Relaxed structures: amorphous Ta52Ga25Pb23 oxide

A learned potential made each cell by melting and quenching, and DFT then relaxed it at 0 K.

A cell of the glass, with its volume free (Ga8O65Pb8Ta18), relaxed in r2SCAN+rVV10:
99
Lattice="11.6554 0 0 0 11.6554 0 0 0 11.6554" pbc="T T T"
O 9.558 7.555 0.178
O 2.057 9.805 0.29
O 0.582 6.956 0.351
O 2.806 2.451 0.655
O 9.23 0.544 0.873
Ga 7.356 1.223 0.921
Ta 10.778 1.515 1.045
O 8.136 2.921 0.993
Ta 9.162 4.505 1.147
Ta 3.945 1.314 1.429
O 5.699 2.129 1.378
O 7.699 5.572 1.599
Ta 10.819 7.513 1.555
O 11.415 9.33 1.571
O 0.336 0.351 1.8
Pb 6.233 7.285 1.779
O 10.539 5.596 1.947
Ta 1.485 10.359 1.947
O 10.496 3.083 2.046
O 2.929 11.548 2.223
O 1.974 4.975 2.284
O 4.752 5.637 2.323
O 6.912 11.548 2.256
O 9.248 8.076 2.729
O 2.456 8.961 2.885
Pb 6.387 3.799 2.971
O 3.926 1.978 3.348
Ta 3.325 5.288 3.527
O 0.056 7.219 3.621
Pb 11.616 4.561 3.737
O 9.303 11.563 3.845
Ta 7.464 0.08 3.998
O 6.854 7.453 3.998
O 0.49 10.05 4.059
Ta 1.432 8.261 4.304
O 7.027 1.816 4.382
O 2.818 6.832 4.401
Ta 8.636 7.477 4.353
O 9.229 5.694 4.473
O 4.654 4.23 4.621
O 2.194 3.939 4.651
Ga 10.546 10.581 4.758
Ta 3.554 2.62 5.048
O 6.559 10.583 5.232
O 9.417 9.117 5.314
O 2.343 1.161 5.699
O 7.943 3.797 5.967
O 1.595 8.411 6.148
O 10.693 0.069 6.24
O 4.977 1.952 6.212
Ga 6.808 2.389 6.317
O 10.951 4.62 6.426
Ta 9.153 5.076 6.487
O 8.613 7.04 6.477
O 7.914 1.011 6.819
O 4.202 10.003 6.859
O 3.055 3.476 7.074
Ta 6.011 10.312 7.057
Pb 1.392 5.171 7.358
Ta 9.154 8.692 7.352
Ga 2.786 8.885 7.427
Ta 2.057 0.791 7.498
Ta 9.559 0.455 7.648
O 10.948 8.655 7.602
O 8.392 10.425 7.559
O 6.58 8.678 7.731
O 1.552 10.673 7.739
O 3.794 7.286 7.846
O 0.664 1.761 8.113
O 6.212 3.149 8.052
Ta 4.339 2.92 8.332
O 8.877 5.108 8.341
O 5.896 11.497 8.527
O 9.688 2.179 8.6
O 3.511 1.188 8.659
Ga 0.266 9.767 8.794
O 10.499 11.102 8.985
O 8.785 8.043 9.137
O 1.984 8.599 9.134
Ga 11.324 2.772 9.328
O 0.502 4.383 9.299
Pb 7.906 3.46 9.633
Ta 4.114 7.648 9.644
Ga 7.023 8.192 9.558
O 3.943 3.972 9.724
O 4.551 9.454 9.825
Pb 10.56 6.452 9.905
O 5.829 6.929 10.056
O 11.492 9.03 10.399
Ta 5.745 11.037 10.394
O 7.033 0.689 10.834
O 6.977 9.612 10.758
O 11.351 2.044 11.023
O 9.601 4.678 11.033
O 3.001 7.013 11
Ga 1.484 8.3 11.025
Pb 9.577 9.94 11.253
Pb 2.138 4.657 11.539
O 4.526 0.06 11.645

A cell of the glass, with its volume free (Ga9O64Pb8Ta17), relaxed in r2SCAN+rVV10:
98
Lattice="11.3033 0 0 0 11.3033 0 0 0 11.3033" pbc="T T T"
O 10.451 9.203 0.057
O 5.199 10.061 0.39
O 9.735 3.144 0.516
O 11.069 5.571 0.504
O 1.159 3.147 0.598
O 1.559 10.454 0.75
Ta 1.494 1.119 0.889
O 6.158 1.442 1.044
Ta 6.762 10.857 1.035
Pb 2.363 6.113 1.137
O 1.113 8.014 1.329
Ga 6.191 7.868 1.413
O 7.583 9.126 1.434
O 11.118 0.929 1.714
Pb 9.664 7.516 1.653
O 8.505 0.781 1.765
Ta 10.872 4.108 1.753
O 2.679 1.272 2.204
O 7.303 6.593 2.188
Ga 0.942 9.588 2.301
O 6.833 3.553 2.427
O 9.317 4.833 2.591
Ga 9.903 0.249 2.893
O 0.811 5.375 2.856
O 5.115 8.088 2.9
O 10.44 9.7 2.885
O 6.484 11.091 2.944
Ta 6.85 1.743 2.982
O 11.247 2.958 3.322
Ta 7.5 5.114 3.28
O 2.857 6.712 3.251
O 5.497 5.332 3.872
O 8.435 1.908 4.033
O 1.408 10.004 4.017
Ta 4.545 6.854 4.235
Pb 3.071 0.252 4.416
O 5.675 1.851 4.458
Ta 1.482 6.087 4.602
Pb 7.09 9.241 4.568
O 10.089 0.1 4.753
O 8.036 5.45 5.006
Ta 10.95 9.513 5.036
Ta 0.545 3.148 5.07
O 2.237 4.189 5.08
O 0.711 7.753 5.064
O 9.494 8.392 5.151
O 1.533 1.655 5.365
O 0.005 5.147 5.499
O 5.31 10.547 5.541
O 5.563 7.565 5.644
O 3.119 6.521 5.677
Ta 8.933 1.497 5.905
O 7.727 11.124 5.98
Ta 5.894 0.843 6.219
O 10.328 2.738 6.183
O 7.36 2.313 6.444
Pb 9.4 6.318 6.521
Pb 3.978 3.945 6.554
O 4.187 1.496 6.845
O 11.231 10.048 6.8
O 7.412 8.827 6.963
O 2.724 10.689 6.984
Ga 6.005 7.68 7.429
Pb 2.22 8.512 7.41
O 9.305 0.602 7.669
O 0.989 1.13 8.05
Ta 7.738 10.377 7.977
O 6.381 0.419 8.076
Ta 2.904 0.749 8.228
O 6.711 6.296 8.323
O 4.469 8.288 8.266
O 3.041 2.847 8.454
Ta 10.94 11.239 8.557
O 9.39 9.748 8.857
O 9.66 4.981 9.185
O 6.648 9.428 9.342
O 1.023 10.049 9.273
O 4.003 10.883 9.323
O 1.33 4.77 9.495
O 0.489 7.386 9.712
Ga 11.121 5.699 9.933
Ta 4.674 9.201 9.977
O 8.118 2.232 10.057
Ga 6.982 6.458 10.12
O 10.641 0.722 10.239
Ta 2.338 3.385 10.197
Ga 8.738 3.938 10.34
O 2.339 1.367 10.386
Pb 5.89 2.718 10.354
O 2.954 8.556 10.517
Ga 8.76 9.197 10.535
O 7.111 4.723 10.772
O 8.467 7.4 10.762
Ta 0.969 8.848 10.772
O 8.07 10.961 10.878
O 3.793 4.084 10.98
O 5.583 7.488 11.01
Ga 9.189 1.276 11.27

A cell of the glass, with its volume free (Ga8O65Pb8Ta18), relaxed in r2SCAN+rVV10:
99
Lattice="11.3778 0 0 0 11.3778 0 0 0 11.3778" pbc="T T T"
O 5.846 2.063 0.019
O 10.274 4.984 0.075
O 3.882 5.79 0.09
O 5.71 9.181 0.109
O 1.091 6.846 0.389
O 4.036 11.276 0.547
Pb 0.245 3.034 0.663
Ta 10.457 6.602 0.778
O 0.666 9.673 1.103
Pb 7.77 9.754 1.09
O 8.151 2.605 1.309
O 8.632 7.006 1.315
Ta 5.038 1.197 1.449
Ga 2.452 10.403 1.407
O 9.424 0.129 1.719
O 3.884 2.649 1.957
O 6.716 0.458 2.12
O 1.868 0.586 2.326
O 10.892 6.584 2.717
Ta 8.396 1.302 2.774
O 2.984 9.313 2.808
O 10.04 2.459 3.07
Ga 8.55 7.081 3.144
Pb 11.102 10.597 3.054
O 4.424 0.663 3.328
Ta 2.738 1.892 3.406
O 1.287 3.134 3.378
Pb 4.165 5.202 3.375
O 9.347 8.833 3.541
O 7.3 2.732 3.838
O 7.057 7.945 3.778
O 2.085 6.563 4.108
O 8.829 5.586 4.168
O 8.559 0.108 4.307
O 4.448 7.446 4.304
Ta 2.874 8.451 4.447
Ta 11.024 3.055 4.528
Ta 0.24 6.627 4.474
O 0.807 8.708 4.451
O 3.81 3.288 4.743
O 6.164 5.391 4.671
O 6.37 10.173 4.738
Ta 7.689 4.194 4.893
Ta 8.065 9.44 4.89
Ga 4.933 11.205 4.866
O 2.524 1.117 5.126
O 0.18 4.87 5.102
O 11.246 1.39 5.341
Ga 6.055 7.196 5.287
O 3.6 10.018 5.435
O 9.42 3.398 5.51
O 10.866 7.337 6.113
Ga 11.256 9.165 6.088
O 9.54 9.884 6.141
O 5.034 1.074 6.194
O 7.564 8.045 6.203
Ta 3.541 2.435 6.471
O 2.43 8.043 6.491
Pb 9.008 0.955 6.563
Ga 1.065 1.124 6.742
O 1.731 3.067 6.708
O 7.086 3.805 6.652
O 0.898 10.522 6.784
O 5.018 7.142 6.888
Ga 2.743 10.406 7.062
O 7.052 11.23 7.382
O 2.747 0.82 7.59
O 4.651 2.825 7.929
Ta 3.572 7.493 7.936
Ga 5.748 1.248 7.98
Pb 8.765 7.408 8.039
O 11.315 1.726 8.148
Pb 0.427 4.412 8.063
O 9.39 4.449 8.235
O 3.529 9.503 8.411
Ta 7.629 4.195 8.473
O 3.048 5.764 8.61
O 7.019 5.968 8.634
O 7.248 2.126 8.828
O 9.371 11.121 8.821
Ta 7.563 10.683 9.14
O 5.438 11.172 9.345
O 7.579 8.876 9.392
O 1.728 7.655 9.459
O 4.612 7.866 9.646
Ta 10.954 0.727 9.685
O 0.292 10.247 9.661
Ta 4.444 9.752 10.278
O 7.536 4.062 10.437
O 1.425 4.346 10.378
O 9.686 1.921 10.507
Ta 2.362 5.944 10.476
Ta 0.779 8.805 10.72
O 7.641 0.166 10.848
O 10.38 8.012 10.813
O 0.905 1.204 10.854
Ta 7.752 2.249 10.923
Pb 6.086 6.611 10.854
O 2.721 9.413 11.123

A cell of the glass, with its volume free (Ga9O63Pb7Ta17), relaxed in r2SCAN+rVV10:
96
Lattice="11.1863 0 0 0 11.1863 0 0 0 11.1863" pbc="T T T"
Pb 0.731 9.579 0.121
Ta 6.885 0.872 0.191
O 8.554 4.288 0.414
Ta 4.868 9.689 0.436
O 8.371 10.832 0.508
Ta 1.876 3.556 0.686
Ga 7.275 5.617 0.827
O 6.651 8.821 1.13
Ga 5.237 3.599 1.43
O 3.489 4.072 1.446
Pb 10.572 6.246 1.38
O 5.382 0.066 1.478
O 1.285 7.688 1.646
O 4.182 8.484 1.799
O 9.976 1.585 1.888
O 0.675 4.235 1.889
O 9.081 9.144 1.942
O 8.077 6.803 2.019
O 7.481 1.363 2.12
O 2.039 1.829 2.232
O 6.38 4.75 2.291
O 11.065 10.652 2.307
Ta 9 11.068 2.459
Pb 8.758 3.424 2.767
Ta 2.716 7.915 2.806
O 5.079 2.403 2.867
Ta 0.424 1.151 2.987
Ta 7.424 8.349 2.974
Ga 5.895 0.653 3.241
O 7.254 10.356 3.305
Ga 3.42 2.014 3.521
O 10.229 5.795 3.66
O 3.107 6.359 3.7
O 3.936 0.247 3.863
O 2.264 9.307 3.92
O 10.87 2.731 3.956
O 6.007 7.701 4.038
O 9.538 0.488 4.258
Pb 1.094 4.81 4.333
Pb 5.348 5.393 4.344
O 8.669 8.382 4.445
O 0.901 0.689 4.774
O 2.81 3.069 4.855
O 6.145 1.155 5.044
Ga 9.463 6.77 4.985
Ta 3.037 10.51 5.342
Ta 10.33 1.732 5.6
O 7.852 6.264 5.757
O 8.628 2.405 5.861
O 4.365 9.481 5.97
O 11.015 3.54 6.237
O 6.545 3.899 6.22
O 10.836 7.198 6.197
Pb 6.843 8.419 6.177
O 1.543 9.617 6.418
O 3.121 0.802 6.544
Ta 6.749 2.021 6.508
Ga 2.899 2.595 6.656
O 3.581 4.216 7.232
Ga 7.505 5.148 7.246
Ta 0.216 8.645 7.245
O 7.769 0.574 7.418
O 10.561 1.116 7.455
O 9.878 9.723 7.481
O 9.304 5.2 7.833
O 5.447 1.965 7.91
Ta 10.928 4.343 7.911
O 6.399 6.548 7.936
O 1.148 5.568 7.997
O 1.494 2.902 8.116
Pb 3.214 9.565 8.592
Ta 9.049 11.087 8.582
Ta 2.815 4.836 8.84
O 1.803 0.113 8.891
O 7.149 4.001 8.913
O 1.055 8.395 8.859
O 3.871 6.342 9.141
Ta 0.651 1.437 9.195
Ga 5.526 3.083 9.36
O 10.327 3.189 9.354
O 8.146 9.671 9.457
Ta 5.734 6.719 9.677
O 3.803 3.523 9.831
O 10.415 0.278 9.878
O 8.057 1.54 9.934
Ga 8.56 3.368 9.995
O 5.228 8.454 10.091
O 5.87 10.929 10.319
O 1.588 4.757 10.458
O 7.542 7.072 10.552
O 1.264 2.002 10.897
O 10.059 8.182 10.905
O 3.182 9.988 10.947
O 5.679 5.36 10.996
O 5.96 2.607 11.184
Ta 8.358 8.783 11.164

A cell of the glass, with its volume free (Ga8O65Pb8Ta18), relaxed in r2SCAN+rVV10:
99
Lattice="11.347 0 0 0 11.347 0 0 0 11.347" pbc="T T T"
O 7.757 1.209 0.088
O 4.454 7.316 0.063
Ta 4.871 9.243 0.053
Ga 2.59 0.533 0.216
O 4.229 1.597 0.228
O 6.035 10.803 0.344
O 0.884 6.864 0.396
O 3.345 10.191 0.446
Ta 5.362 5.723 0.515
O 8.992 10.073 0.878
Ta 3.29 3.285 0.996
Ta 10.825 10.846 0.965
Pb 9.498 4.71 1.088
Ga 7.595 11.151 1.377
O 7.228 6.17 1.49
O 1.282 0.155 1.685
O 5.145 3.98 1.758
O 2.363 4.695 1.838
O 5.518 8.896 1.876
Ga 1.355 7.637 1.975
O 8.528 2.992 2.305
O 11.248 8.831 2.431
O 10.006 0.54 2.473
O 2.956 2.06 2.483
O 4.83 6.37 2.464
O 2.864 8.319 2.584
O 11.016 3.704 2.702
O 7.156 0.153 3.086
Ga 1.168 4.694 3.199
Ta 9.915 2.201 3.308
O 0.652 6.498 3.336
Ta 7.574 6.601 3.278
Ta 4.563 8.214 3.353
Ga 5.059 4.861 3.477
O 9.445 6.102 3.467
O 8.728 8.44 3.543
Ta 1.86 0.883 3.582
Pb 6.652 2.247 3.843
Ta 10.456 7.786 3.788
O 6.873 5.063 4.047
O 0.32 1.689 4.217
O 6.359 7.758 4.191
O 1.795 10.499 4.34
O 4.529 9.726 4.541
O 4.532 3.681 4.681
O 1.857 4.002 4.731
O 3.88 6.869 4.816
Pb 7.27 9.978 4.869
O 3.012 1.388 5.03
O 8.932 2.149 4.951
O 10.935 8.473 5.526
Ga 3.058 10.107 5.586
Ta 3.175 3.123 5.96
Pb 11.303 3.782 6.128
O 6.817 0.93 6.237
O 9.265 10.887 6.306
O 1.34 6.407 6.407
Ta 3.247 6.722 6.516
O 9.726 6.086 6.566
O 2.815 8.683 6.796
Ga 10.744 9.986 6.786
Ta 8.807 1.371 6.914
O 3.554 4.895 6.868
O 10.553 1.878 7.114
O 3.566 11.085 7.14
O 4.54 2.284 7.177
O 1.741 2.974 7.218
Ta 11.078 7.067 7.19
O 5.929 9.922 7.201
Ta 5.33 0.545 7.384
O 0.974 10.61 7.385
O 8.034 2.888 7.942
O 4.636 7.025 7.864
O 7.427 7.668 7.997
O 10.419 8.663 8.106
Ta 5.793 8.452 8.357
Ta 2.406 9.987 8.536
O 8.78 0.66 8.78
Pb 5.21 4.31 8.816
O 11.338 6.258 8.896
Pb 8.471 5.919 9.018
O 5.784 0.583 9.127
O 1.571 8.439 9.197
Pb 0.623 1.967 9.311
O 4.154 9.407 9.339
O 2.103 0.078 9.754
Ta 8.259 2.242 9.811
Pb 8.636 9.59 9.894
O 6.477 2.904 10.169
O 6.406 8.741 10.161
Ta 0.088 7.699 10.288
O 9.532 3.429 10.386
O 6.479 5.709 10.369
O 9.556 7.435 10.494
Ga 5.854 1.203 10.91
O 4.069 4.547 10.932
O 10.668 0.737 11.033
O 11.343 9.449 11.076
O 1.911 2.42 11.323

A cell of the glass, with its volume free (Ga9O64Pb8Ta17), relaxed in r2SCAN+rVV10:
98
Lattice="11.2481 0 0 0 11.2481 0 0 0 11.2481" pbc="T T T"
O 0.686 0.993 0.186
Pb 4.946 2.63 0.33
O 0.014 7.696 0.31
O 7.274 4.401 0.465
Pb 9.522 4.638 0.571
Ta 1.804 8.878 0.705
Ga 9.56 8.127 1.062
O 3.226 10.095 1.066
Ta 10.322 0.371 1.227
Ta 1.616 2.341 1.226
O 8.534 6.587 1.413
O 9.034 9.898 1.514
O 5.513 0.441 1.586
Ta 6.478 6.014 1.639
O 8.477 1.173 1.657
O 0.301 10.131 1.686
Ta 7.294 10.973 1.699
O 3.156 1.505 1.886
O 10.927 2.145 2.015
O 6.051 7.739 2.217
O 5.03 4.942 2.279
O 1.934 8.159 2.526
O 1.521 3.642 2.675
O 10.12 4.844 2.805
Ta 3.952 11.138 2.767
Pb 2.832 5.539 2.938
O 10.226 7.812 2.889
O 7.461 5.313 3.306
O 6.947 10.194 3.342
Ga 10.89 9.476 3.354
Ga 11.108 3.44 3.508
O 4.319 9.275 3.484
O 10.102 11.207 3.51
Ta 9.104 6.359 3.642
O 2.265 10.85 3.689
O 7.924 7.792 4.141
O 4.907 0.655 4.197
Ta 6.16 8.439 4.161
Ta 2.456 8.778 4.323
Pb 5.899 3.877 4.355
O 10.089 2.48 4.754
O 0.64 8.992 4.784
O 3.569 4.476 4.902
O 5.36 6.848 4.857
O 2.444 1.893 5.16
O 0.67 4.138 5.248
O 2.818 7.144 5.196
Ta 9.782 0.571 5.292
O 9.582 5.995 5.383
Ga 6.142 0.076 5.46
O 7.735 1.126 5.558
Ga 2.065 0.181 5.663
O 6.204 9.513 5.701
O 9.149 10.035 5.812
O 0.222 0.248 5.943
O 3.06 9.84 5.867
Ta 2.434 3.428 6.198
Ta 4.204 6.149 6.329
O 8.495 3.98 6.505
Ta 10.609 3.498 6.563
O 5.61 4.813 6.663
O 7.742 7.422 6.823
O 5.496 0.66 7.066
Ga 7.869 2.263 7.08
O 9.703 1.747 7.184
O 2.804 5.13 7.255
Ta 8.762 5.836 7.313
Ta 8.785 8.975 7.31
O 3.776 2.644 7.405
O 0.936 2.868 7.421
O 2.339 0.313 7.65
O 10.47 4.932 7.755
O 4.339 7.282 7.751
Pb 2.594 8.833 7.902
Ga 5.3 3.519 8.002
O 9.817 7.401 8.033
Ta 4.114 0.551 8.296
O 10.417 9.684 8.322
O 7.728 9.988 8.435
O 6.818 2.621 8.46
Pb 0.227 0.549 8.879
O 7.882 5.453 8.902
O 4.246 10.02 8.912
O 0.9 6.891 9.086
O 5.002 4.353 9.62
Ta 10.996 8.193 9.594
Pb 2.671 5.507 9.696
O 4.279 1.431 9.892
Ga 6.581 5.135 10.097
Ga 8.424 10.105 10.138
O 1.045 9.564 10.171
O 9.132 8.401 10.445
O 9.668 0.128 10.666
Pb 4.998 8.841 10.842
O 5.977 6.569 11.096
O 2.859 7.61 11.119
O 2.278 3.489 11.235
O 6.947 10.27 11.191
